Relaxed crystal structures

BaLaZnRuO6 (P1), relaxed in r2SCAN:
{"group": "P1", "cell": {"a": 5.619, "b": 5.652, "c": 5.682, "alpha": 91.15, "beta": 119.58, "gamma": 119.59}, "sites": [["Ba", "1a", 0, 0, 0], ["La", "1a", 0.9839, 0.493, 0.4916], ["Zn", "1a", 0.4989, 0.2512, 0.7504], ["Ru", "1a", 0.5035, 0.7524, 0.252], ["O", "1a", 0.0211, 0.536, 0.0694], ["O", "1a", 0.4109, 0.4955, 0.9314], ["O", "1a", 0.5189, 0.4965, 0.4791], ["O", "1a", 0.5822, 1.0334, 0.5331], ["O", "1a", 0.5234, 0.0243, 0.0406], ["O", "1a", 0.9887, 0.9355, 0.4647]]}

BaSrTiReO6 (P4/nmm), relaxed in r2SCAN:
{"group": "P4/nmm", "origin": 2, "cell": {"a": 5.626, "c": 7.959}, "sites": [["Ba", "2a", 0.75, 0.25, 0], ["Sr", "2b", 0.75, 0.25, 0.5], ["Re", "2c", 0.25, 0.25, 0.2528], ["Ti", "2c", 0.25, 0.25, 0.744], ["O", "2c", 0.25, 0.25, 0.998], ["O", "2c", 0.25, 0.25, 0.5014], ["O", "8j", 0.5016, 0.5016, 0.2581]]}

Ba4Nb2WMoO12 (I41/amd), relaxed in r2SCAN:
{"group": "I4_1/amd", "origin": 1, "cell": {"a": 8.165, "c": 16.349}, "sites": [["Mo", "4a", 0, 0, 0], ["W", "4b", 0, 0, 0.5], ["Nb", "8e", 0, 0, 0.251], ["Ba", "16f", 0.2461, 0.25, 0.125], ["O", "8e", 0, 0, 0.128], ["O", "8e", 0, 0, 0.3766], ["O", "16h", 0, 0.2546, -0.001], ["O", "16h", 0, 0.2492, 0.5007]]}

Ba4Ta2WMoO12 (I41/amd), relaxed in r2SCAN:
{"group": "I4_1/amd", "origin": 1, "cell": {"a": 8.187, "c": 16.373}, "sites": [["Mo", "4a", 0, 0, 0], ["W", "4b", 0, 0, 0.5], ["Ta", "8e", 0, 0, 0.2508], ["Ba", "16f", 0.2484, 0.25, 0.125], ["O", "8e", 0, 0, 0.1285], ["O", "8e", 0, 0, 0.3732], ["O", "16h", 0, 0.2561, -0.0006], ["O", "16h", 0, 0.254, 0.5001]]}

Ba3SrNb2Mo2O12 (I-42d), relaxed in r2SCAN:
{"group": "I-42d", "cell": {"a": 8.153, "c": 16.312}, "sites": [["Sr", "4a", 0, 0, 0], ["Ba", "4b", 0, 0, 0.5], ["Ba", "8c", 0, 0, 0.2505], ["Mo", "8d", 0.2493, 0.25, 0.125], ["Nb", "8d", 0.7531, 0.25, 0.125], ["O", "8d", 0.9973, 0.25, 0.125], ["O", "8d", 0.5058, 0.25, 0.125], ["O", "16e", 0.2462, 0.9957, 0.1246], ["O", "16e", 0.2473, 0.2456, 0.9978]]}

Ba3SrTi2Re2O12 (I-42d), relaxed in r2SCAN:
{"group": "I-42d", "cell": {"a": 7.994, "c": 15.999}, "sites": [["Sr", "4a", 0, 0, 0], ["Ba", "4b", 0, 0, 0.5], ["Ba", "8c", 0, 0, 0.2507], ["Re", "8d", 0.2486, 0.25, 0.125], ["Ti", "8d", 0.7534, 0.25, 0.125], ["O", "8d", 0.9988, 0.25, 0.125], ["O", "8d", 0.5015, 0.25, 0.125], ["O", "16e", 0.2458, 0.9986, 0.1244], ["O", "16e", 0.2467, 0.246, 0.9992]]}

Ba3SrTi2Re2O12 (P63/mmc), relaxed in r2SCAN:
{"group": "P6_3/mmc", "cell": {"a": 5.695, "c": 18.572}, "sites": [["Sr", "2a", 0, 0, 0], ["Ba", "2d", "2/3", "1/3", 0.25], ["Ba", "4f", "1/3", "2/3", 0.1283], ["Ti", "4f", "2/3", "1/3", 0.0586], ["Re", "4e", 0, 0, 0.1818], ["O", "6g", 0.5, 0, 0], ["O", "12k", 0.8333, 0.6666, 0.1202], ["O", "6h", 0.1609, 0.3218, 0.25]]}

Ba3SrTi2Re2O12 (P4/mmm), relaxed in r2SCAN:
{"group": "P4/mmm", "cell": {"a": 3.996, "c": 15.981}, "sites": [["Sr", "1a", 0, 0, 0], ["Ba", "2g", 0, 0, 0.2436], ["Ba", "1b", 0, 0, 0.5], ["Ti", "2h", 0.5, 0.5, 0.1202], ["Re", "2h", 0.5, 0.5, 0.3719], ["O", "1c", 0.5, 0.5, 0], ["O", "2h", 0.5, 0.5, 0.2453], ["O", "1d", 0.5, 0.5, 0.5], ["O", "4i", 0, 0.5, 0.1189], ["O", "4i", 0, 0.5, 0.3724]]}
